Relaxed structures: amorphous Ge30Te50Se20

A learned potential made each cell by melting and quenching, and DFT then relaxed it at 0 K.

A cell of the glass, with its volume free (30 Ge, 20 Se and 50 Te atoms), relaxed in r2SCAN+rVV10:
100
Lattice="14.8323 0 0 0 14.8323 0 0 0 14.8323" pbc="T T T"
Ge 0.87 2.253 0.015
Te 3.563 11.898 0.048
Ge 12.08 1.096 0.075
Te 14.342 10.829 0.279
Ge 4.495 4.129 0.413
Te 9.672 2.157 0.536
Te 6.338 11.072 1.212
Ge 12.521 12.457 1.3
Ge 12.924 6.345 1.412
Te 9.163 10.16 1.354
Ge 1.7 14.229 1.885
Te 10.4 6.646 1.956
Ge 5.957 8.387 2.001
Te 13.094 0.011 2.205
Ge 3.677 2.475 2.197
Te 13.413 3.928 2.244
Te 3.559 7.477 2.218
Se 6.977 4.124 2.316
Te 4.504 14.775 2.262
Se 1.265 1.881 2.412
Se 14.3 7.81 2.725
Te 8.852 14.195 2.984
Ge 8.531 2.331 3.216
Ge 9.679 11.734 3.359
Te 1.213 10.732 3.562
Te 12.222 11.283 3.621
Se 7.386 7.763 3.82
Ge 4.24 12.496 4.132
Se 3.633 3.426 4.388
Ge 5.882 4.142 4.4
Ge 2.783 8.801 4.362
Se 10.351 3.512 4.453
Ge 13.378 7.084 4.815
Te 10.845 7.664 4.78
Te 14.046 4.545 4.894
Se 4.848 9.78 5.076
Se 8.412 10.774 5.157
Ge 6.222 6.384 5.414
Te 1.883 12.636 5.433
Te 9.583 14.69 5.664
Se 6.969 2.464 5.758
Te 2.019 6.825 5.93
Te 13.306 1.345 6.204
Ge 8.962 3.698 6.338
Ge 8.085 12.755 6.413
Te 5.44 13.358 6.508
Te 14.25 8.513 6.882
Te 11.586 9.538 6.901
Se 13.276 13.728 6.962
Te 8.136 6.071 7.124
Ge 4.373 6.718 7.102
Ge 4.912 10.825 7.276
Te 2.47 0.761 7.6
Te 4.704 4.301 8.063
Ge 0.14 1.826 8.151
Te 7.086 9.69 8.166
Te 0.244 4.424 8.317
Te 9.867 3.088 8.765
Te 11.328 5.883 8.764
Te 2.961 10.255 8.929
Te 8.406 12.109 8.894
Te 14.382 11.098 9.032
Te 9.834 0.201 9.069
Ge 12.337 14.203 9.106
Ge 4.118 7.887 9.323
Te 10.744 8.57 9.446
Ge 2.559 4.462 9.488
Te 6.121 0.93 9.814
Ge 3.552 0.956 9.982
Te 12.093 11.918 10.319
Te 13.93 0.983 10.383
Ge 5.67 13.104 10.352
Se 2.382 6.653 10.476
Te 6.129 7.601 10.984
Se 2.562 2.771 11.194
Se 3.202 13.778 11.272
Ge 11.573 5.493 11.361
Te 0.412 9.498 11.407
Se 10.572 3.508 12.008
Se 13.828 5.834 11.997
Te 6.192 4.242 12.11
Te 8.248 10.81 12.236
Te 10.211 7.447 12.546
Te 7.184 13.345 12.614
Te 4.021 10.215 12.732
Te 0.341 11.948 12.704
Ge 4.639 6.249 12.878
Se 11.892 14.323 13.202
Se 12.054 8.946 13.627
Ge 4.089 14.448 13.632
Ge 6.392 9.72 13.668
Se 5.506 2.39 13.796
Se 13.525 2.764 13.994
Ge 13.645 7.156 13.976
Te 1.207 8.114 13.983
Se 1.509 0.007 14.202
Te 1.962 4.465 14.264
Te 10.085 4.812 14.497
Te 10.442 12.539 14.54
Te 6.837 7.268 14.594

A cell of the glass, with its volume free (30 Ge, 20 Se and 50 Te atoms), relaxed in r2SCAN+rVV10:
100
Lattice="14.9458 0 0 0 14.9458 0 0 0 14.9458" pbc="T T T"
Se 3.22 4.66 0.069
Ge 3.842 1.133 0.236
Ge 8.687 14.534 0.223
Ge 6.053 7.087 0.422
Ge 12.827 13.214 0.588
Te 1.226 1.447 0.68
Se 4.467 13.812 0.802
Se 11.036 0.138 0.865
Se 12.164 4.183 0.946
Ge 8.312 10.19 0.955
Te 0.358 7.103 1.39
Se 4.089 8.155 1.368
Ge 0.346 9.777 1.544
Ge 1.269 13.837 1.786
Te 8.132 3.84 1.895
Te 13.219 2.033 2.146
Ge 2.943 6.117 2.105
Se 7.78 7.815 2.189
Se 4.649 2.19 2.261
Se 6.506 11.3 2.329
Se 7.822 0.003 2.531
Te 12.927 10.063 2.558
Ge 10.594 4.153 2.688
Se 13.86 14.081 2.685
Ge 5.347 14.912 2.722
Te 2.457 10.44 2.951
Se 10.251 11.968 2.956
Ge 8.102 12.63 3.474
Se 10.938 6.258 3.73
Ge 6.375 7.966 4.119
Te 11.271 2.11 4.175
Ge 7.49 4.451 4.332
Te 5.172 5.67 4.314
Te 1.892 14.586 4.342
Ge 13.759 11.534 4.538
Ge 1.275 12.06 4.644
Te 5.077 10.064 5.056
Te 4.845 13.996 5.128
Ge 9.234 5.909 5.345
Se 1.946 7.37 5.396
Te 11.768 13.109 5.351
Te 7.387 2.255 5.7
Se 3.016 3.503 5.916
Te 11.279 8.894 5.921
Te 7.563 13.186 5.926
Te 14.071 4.94 6.017
Te 8.105 8.126 6.066
Ge 9.971 11.241 6.357
Te 13.87 9.662 6.497
Ge 1.609 5.32 6.646
Ge 3.304 8.925 6.63
Te 1.969 11.213 7.028
Te 14.16 2.458 7.194
Te 10.399 4.954 7.44
Te 13.689 13.75 7.408
Se 5.916 5.615 7.667
Ge 8.819 2.939 7.762
Ge 4.146 4.005 7.982
Te 10.328 0.853 8.192
Ge 13.19 11.436 8.451
Te 2.428 0.51 8.562
Se 2.285 5.249 8.926
Te 10.65 11.257 8.943
Te 4.843 1.798 9.249
Te 3.816 8.383 9.157
Te 4.15 12.6 9.178
Te 12.347 2.372 9.283
Te 5.763 10.294 9.337
Te 12.182 7.595 9.484
Te 14.865 8.192 9.621
Te 8.322 7.697 9.94
Ge 6.631 5.659 9.981
Te 7.59 3.2 10.113
Te 8.045 13.082 10.243
Te 14.747 10.839 10.441
Te 0.801 1.162 10.669
Se 14.422 4.747 10.798
Te 5.562 13.812 11.281
Ge 12.609 6.066 11.529
Te 4.754 5.925 11.758
Te 10.406 4.718 11.925
Te 11.579 13.477 12.18
Te 1.106 13.836 12.28
Ge 9.295 12.186 12.366
Ge 8.525 8.321 12.482
Se 10.26 9.989 12.589
Te 4.703 1.929 12.933
Te 1.202 4.641 12.875
Te 13.227 2.072 13.035
Te 1.958 9.053 13.013
Te 8.446 1.439 13.316
Ge 11.015 0.765 13.414
Se 13.083 7.39 13.431
Ge 0.459 6.994 13.7
Te 6.483 9.336 13.782
Te 9.35 6.256 13.917
Ge 5.511 4.503 13.996
Te 0.042 10.698 14.066
Ge 14.445 14.891 14.094
Se 7.786 12.51 14.242

A cell of the glass, with its volume free (30 Ge, 20 Se and 50 Te atoms), relaxed in r2SCAN+rVV10:
100
Lattice="14.7917 0 0 0 14.7917 0 0 0 14.7917" pbc="T T T"
Se 2.784 10.915 0.081
Ge 8.111 1.704 0.2
Ge 2.276 5.624 0.304
Se 6.446 10.382 0.412
Ge 5.127 12.609 0.356
Te 14.489 6.536 0.474
Ge 12.341 10.621 0.743
Te 7.778 13.894 0.693
Ge 4.422 9.261 0.831
Te 10.121 9.235 0.902
Te 0.245 13.647 0.906
Te 11.592 13.136 1.059
Te 2.775 0.032 1.266
Ge 9.98 4.524 1.384
Ge 1.12 11.405 1.829
Se 2.451 3.828 1.877
Te 12.685 3.705 2.144
Se 8.535 2.861 2.325
Te 14.041 9.715 2.494
Te 5.723 0.995 2.963
Te 14.006 1.529 3.307
Te 10.382 6.368 3.26
Te 6.644 7.418 3.314
Te 4.137 8.58 3.31
Ge 12.291 14.328 3.372
Te 8.592 11.112 3.498
Te 5.618 13.069 3.526
Ge 3.074 13.671 3.611
Te 4.288 4.35 3.785
Se 2.101 11.52 3.967
Te 10.155 0.335 4.614
Te 11.255 4.119 4.641
Te 11.071 10.968 4.63
Se 13.842 13.097 4.746
Se 0.343 5.215 4.902
Ge 7.499 9.262 5.013
Te 2.377 0.618 5.376
Ge 4.917 1.773 5.469
Ge 2.588 5.048 5.68
Ge 10.31 12.996 6.116
Te 7.897 3.141 6.222
Se 5.625 10.256 6.157
Te 3.546 7.35 6.434
Te 6.011 5.284 6.462
Te 0.632 8.916 6.584
Se 8.841 8.307 6.696
Te 5.587 13.922 6.687
Ge 14.541 6.439 6.854
Ge 13.726 14.176 6.885
Te 13.639 1.99 7.085
Te 12.008 6.279 7.278
Se 2.614 3.447 7.405
Ge 8.112 13.293 7.408
Te 13.198 10.246 7.715
Te 1.222 13.209 7.822
Ge 9.98 10.188 7.95
Se 11.795 13.308 8.01
Se 9.181 0.413 8.415
Ge 6.198 9.707 8.422
Ge 7.407 2 8.485
Ge 4.803 3.971 8.594
Te 5.159 0.742 8.954
Ge 2.647 7.908 9.038
Te 0.856 5.489 9.067
Ge 12.457 8.132 9.084
Se 4.097 10.33 9.401
Te 7.937 11.512 9.397
Te 8.819 6.055 9.691
Te 13.459 1.904 9.868
Ge 6.706 7.644 9.851
Se 10.398 8.817 10.024
Te 0.231 11.849 10.018
Te 10.817 2.894 10.208
Te 4.53 6.238 10.266
Te 7.561 3.713 10.505
Ge 14.208 7.137 10.554
Te 1.892 0.983 10.981
Te 11.892 13.91 11.539
Se 12.861 5.526 11.73
Se 1.108 8.313 11.719
Se 7.951 0.51 11.786
Ge 4.548 10.159 11.926
Ge 10.249 1.081 11.987
Te 7.014 8.994 12.048
Te 1.881 13.211 11.953
Te 5.285 12.823 12.227
Te 4.748 2.355 12.444
Te 10.242 11.952 12.675
Se 1.898 4.471 12.841
Ge 7.893 13.209 12.916
Ge 14.321 4.691 13.402
Se 13.306 10.236 13.379
Ge 2.284 1.985 13.509
Te 11.224 7.456 13.808
Te 9.109 5.681 13.994
Ge 0.538 8.95 14.048
Te 4.273 7.094 14.146
Te 13.575 2.4 14.209
Se 10.383 1.869 14.254
Te 6.209 3.426 14.519

A cell of the glass, with its volume free (30 Ge, 20 Se and 50 Te atoms), relaxed in r2SCAN+rVV10:
100
Lattice="14.8919 0 0 0 14.8919 0 0 0 14.8919" pbc="T T T"
Te 1.096 9.698 0.025
Se 13.558 5.352 0.399
Te 3.94 10.386 0.352
Te 10.019 12.799 0.423
Ge 14.839 11.992 0.455
Te 10.118 7.263 0.633
Se 1.658 13.617 0.577
Ge 5.039 7.712 0.664
Te 1.548 2.63 0.904
Se 4.631 0.089 1.924
Te 10.423 3.413 1.857
Te 12.928 0.157 2.033
Ge 0.708 0.414 1.956
Ge 14.502 3.952 2.027
Te 6.661 10.258 2.011
Ge 11.822 5.834 2.191
Ge 12.575 9.773 2.207
Ge 6.474 1.539 2.306
Se 13.772 11.815 2.597
Te 5.422 3.977 2.751
Se 14.094 8.033 2.801
Ge 12.581 2.615 2.968
Ge 8.002 5.098 3.139
Te 7.659 12.904 3.413
Te 3.264 7.986 3.491
Te 10.453 9.881 3.711
Se 3.398 11.952 3.656
Ge 4.81 10.036 3.833
Ge 5.143 13.567 3.798
Te 1.132 5.013 3.87
Te 8.212 0.738 4.07
Se 6.93 7.139 4.293
Te 1.546 0.769 4.42
Ge 13.125 14.548 4.736
Se 8.602 3.786 5.142
Ge 13.866 8.109 5.148
Te 10.935 13.157 5.239
Te 4.447 4.043 5.355
Te 12.625 2.136 5.556
Ge 4.706 7.042 5.695
Ge 11.545 8.674 5.768
Te 0.48 13.536 5.804
Te 4.612 0.146 5.917
Te 14.245 5.641 5.88
Se 0.465 9.743 5.971
Se 10.433 6.596 6.13
Ge 8.22 7.445 6.301
Te 5.418 10.028 6.397
Te 8.178 10.036 6.548
Ge 6.795 4 6.657
Te 10.007 0.349 6.843
Se 11.331 10.356 7.469
Se 8.342 13.435 7.698
Te 2.774 12.489 7.806
Ge 6.367 14.757 7.834
Te 6.923 6.153 8.18
Ge 0.55 8.866 8.193
Te 2.65 2.105 8.316
Te 2.875 7.752 8.366
Te 7.122 2.27 8.594
Te 13.637 7.008 8.723
Te 10.81 3.995 8.988
Se 14.413 10.639 9.481
Ge 10.694 9.678 9.718
Ge 1.082 12.456 9.686
Te 14.186 14.404 9.689
Te 11.174 1.494 10.099
Te 6.882 10.856 10.104
Te 5.263 13.889 10.075
Ge 0.963 1.557 10.196
Ge 4.357 2.015 10.501
Te 14.569 3.77 10.505
Te 8.469 8.571 10.473
Ge 2.161 6.308 10.625
Se 10.787 11.935 10.605
Se 4.412 4.953 10.913
Te 12.316 8.009 10.918
Ge 3.613 10.265 10.98
Te 9.181 4.787 11.105
Ge 8.574 12.157 11.572
Te 7.577 14.567 11.657
Ge 12.645 2.755 11.917
Se 1.885 11.953 11.909
Se 2.492 8.335 12.128
Te 2.449 0.931 12.189
Ge 0.336 9.884 12.177
Ge 12.639 14.292 12.385
Se 5.062 10.928 12.947
Te 11.22 4.678 13.039
Te 6.297 8.138 13.149
Ge 4.822 4.731 13.266
Se 13.745 1.289 13.453
Se 13.366 12.149 13.476
Te 10.099 0.042 13.696
Te 4.977 2.118 13.781
Te 7.231 5.599 13.912
Te 8.412 10.99 13.944
Te 11.969 9.114 14.654
Te 3.066 5.883 14.761
Te 7.543 2.143 14.889

A cell of the glass, with its volume free (30 Ge, 20 Se and 50 Te atoms), relaxed in r2SCAN+rVV10:
100
Lattice="15.0725 0 0 0 15.0725 0 0 0 15.0725" pbc="T T T"
Ge 11.899 8.431 0.049
Ge 5.794 11.335 0.046
Ge 9.174 12.872 0.035
Te 13.79 2.616 0.446
Te 11.615 11.03 0.428
Te 14.248 7.504 0.613
Te 4.101 9.545 0.717
Ge 5.744 14.443 0.781
Te 8.409 3.835 0.927
Te 1.813 0.266 1.223
Te 11.292 0.353 1.288
Ge 8.926 1.286 1.256
Te 9.942 7.361 1.325
Te 4.835 4.466 1.853
Ge 2.726 11.491 1.977
Se 6.47 12.537 2.026
Te 2.118 5.027 2.291
Te 4.263 0.718 2.402
Te 13.48 5.651 2.535
Te 6.185 6.85 2.491
Se 0.675 10.297 2.476
Se 11.766 10.766 2.966
Ge 10.157 9.058 3.288
Te 7.756 0.421 3.483
Te 7.6 9.611 3.495
Te 9.5 4.336 4.089
Ge 10.008 14.016 4.134
Se 3.376 11.719 4.345
Te 0.26 2.279 4.523
Ge 7.195 5.533 4.54
Ge 1.901 6.275 4.631
Se 3.287 8.178 4.636
Ge 1.725 10.005 4.556
Te 14.421 6.929 4.793
Te 14.086 13.737 4.939
Te 5.588 3.42 4.966
Ge 8.314 2.318 5.408
Te 11.093 1.149 5.627
Te 13.029 3.254 5.58
Te 10.744 8.604 5.783
Ge 8.131 8.901 5.946
Te 3.138 14.872 6.147
Ge 0.566 0.323 6.267
Se 0.183 9.883 6.34
Se 8.806 13.791 6.383
Se 2.359 4.76 6.487
Te 7.058 6.725 6.839
Te 12.709 12.412 6.858
Se 7.05 10.744 6.959
Ge 10.879 14.224 7.391
Ge 5.633 3.037 7.615
Te 1.531 11.788 7.747
Se 7.658 1.938 8.238
Te 3.575 1.544 8.284
Ge 3.116 5.886 8.46
Te 3.334 8.456 8.472
Te 14.636 1.127 8.567
Ge 7.612 10.431 9.24
Te 5.429 4.96 9.329
Se 10.692 0.103 9.554
Te 10.084 11.166 9.636
Te 10.537 5.493 9.72
Se 14.12 9.161 9.724
Se 7.452 8.12 9.805
Te 2.909 13.386 9.931
Te 13.346 5.286 9.985
Ge 0.361 11.076 9.967
Ge 5.135 8.609 10.338
Te 1.624 4.849 10.421
Ge 0.634 14.657 10.412
Te 5.466 11.206 10.515
Ge 7.068 1.491 10.566
Se 13.951 12.924 10.713
Ge 9.592 13.458 10.821
Te 7.06 14.009 11.062
Te 4.583 1.727 11.355
Se 2.062 11.46 11.628
Se 12.84 1.609 11.767
Se 8.688 2.605 11.898
Ge 14.151 8.09 11.959
Te 1.924 7.034 12.098
Ge 13.287 3.936 12.25
Ge 10.339 6.125 12.198
Te 4.682 7.081 12.392
Te 11.345 8.604 12.538
Te 1.456 0.642 12.638
Ge 13.229 11.837 13.047
Te 10.678 13.956 13.089
Te 7.943 6.403 13.171
Ge 7.466 3.798 13.546
Te 0.193 10.036 13.539
Te 4.904 3.309 13.636
Se 11.433 4.602 13.636
Ge 14.135 0.84 13.651
Te 7.876 10.868 13.724
Te 0.264 4.251 13.84
Se 4.511 13.294 14.13
Se 7.643 0.145 14.579
Te 13.963 13.655 14.949
Ge 2.079 12.981 15.051

A cell of the glass, with its volume free (30 Ge, 20 Se and 50 Te atoms), relaxed in r2SCAN+rVV10:
100
Lattice="14.8608 0 0 0 14.8608 0 0 0 14.8608" pbc="T T T"
Te 11.68 12.08 0.624
Te 1.882 1.562 0.715
Se 7.846 11.068 0.746
Ge 13.916 13.637 0.833
Ge 4.011 9.395 1.284
Te 9.324 5.684 1.464
Te 1.952 7.544 1.488
Te 3.661 5.287 1.564
Ge 8.447 13.229 1.605
Te 13.824 9.811 1.785
Te 0.078 3.088 2.087
Te 2.871 11.574 2.14
Se 6.249 14.084 2.095
Ge 7.956 9.681 2.641
Ge 9.763 7.909 2.718
Se 8.158 2.624 2.873
Te 11.502 1.191 3.096
Te 5.691 8.442 3.061
Ge 12.182 8.351 3.236
Ge 6.644 0.966 3.623
Te 0.603 14.005 3.641
Te 9.842 12.949 3.831
Ge 14.012 1.367 3.897
Te 12.938 5.853 3.993
Te 4.322 2.144 4.2
Te 6.735 4.46 4.162
Te 1.76 8.215 4.219
Te 7.955 11.164 4.785
Ge 2.749 0.097 4.892
Se 9.139 7.101 4.878
Ge 0.362 6.257 5.1
Se 11.948 9.876 5.053
Se 1.631 4.187 5.272
Ge 10.454 1.321 5.517
Te 4.403 13.015 5.476
Te 8.049 0.014 5.798
Te 4.818 6.292 5.851
Se 10.247 3.617 6.06
Te 14.818 11.902 6.214
Ge 10.515 8.429 6.299
Ge 13.991 1.672 6.453
Ge 7.926 3.904 6.484
Se 1.57 0.907 6.954
Ge 2.706 5.323 7.11
Te 12.053 0.046 7.169
Se 6.667 9.348 7.205
Te 0.873 7.195 7.509
Te 6.775 1.878 7.607
Te 12.106 6.935 7.662
Ge 8.987 9.632 7.846
Ge 6.187 7.133 7.894
Ge 3.525 12.806 7.921
Ge 1.147 13.527 7.878
Te 14.07 3.742 8.096
Te 8.409 5.845 8.175
Te 9.333 12.164 8.37
Se 14.459 10.591 8.499
Te 3.474 10.3 8.606
Se 3.118 3.74 8.808
Ge 12.869 12.441 9.169
Se 5.036 14.028 9.314
Ge 12.339 8.995 9.439
Se 4.705 7.314 9.745
Se 14.642 14.192 9.662
Te 9.326 1.029 9.783
Te 11.9 4.035 9.812
Te 9.362 8.581 10.237
Ge 4.468 5.027 10.338
Se 6.552 3.984 10.534
Te 6.387 10.511 10.788
Ge 9.817 11.17 10.769
Te 13.834 7.355 10.948
Te 2.354 11.383 10.874
Ge 4.707 12.474 11.154
Te 11.42 0.071 11.361
Te 7.331 0.382 11.645
Te 12.217 11.396 11.634
Te 2.699 0.387 11.796
Ge 12.598 2.381 11.767
Se 0.111 2.652 11.82
Ge 5.436 2.276 11.955
Te 9.516 5.221 12.294
Se 8.104 11.658 12.329
Te 3 5.17 12.465
Te 0.11 9.18 12.691
Ge 0.706 0.901 13.335
Se 13.886 14.099 13.264
Te 4.586 13.894 13.352
Te 4.603 9.406 13.6
Te 6.559 7.495 13.786
Te 9.501 2.989 13.941
Se 12.112 2.893 14.046
Se 10.845 8.774 14.019
Ge 4.965 5.441 14.151
Ge 10.765 6.407 14.262
Te 6.202 3.198 14.466
Ge 13.208 8.478 14.459
Te 9.909 14.135 14.511
Te 13.287 5.878 14.604
Te 1.156 11.999 14.837
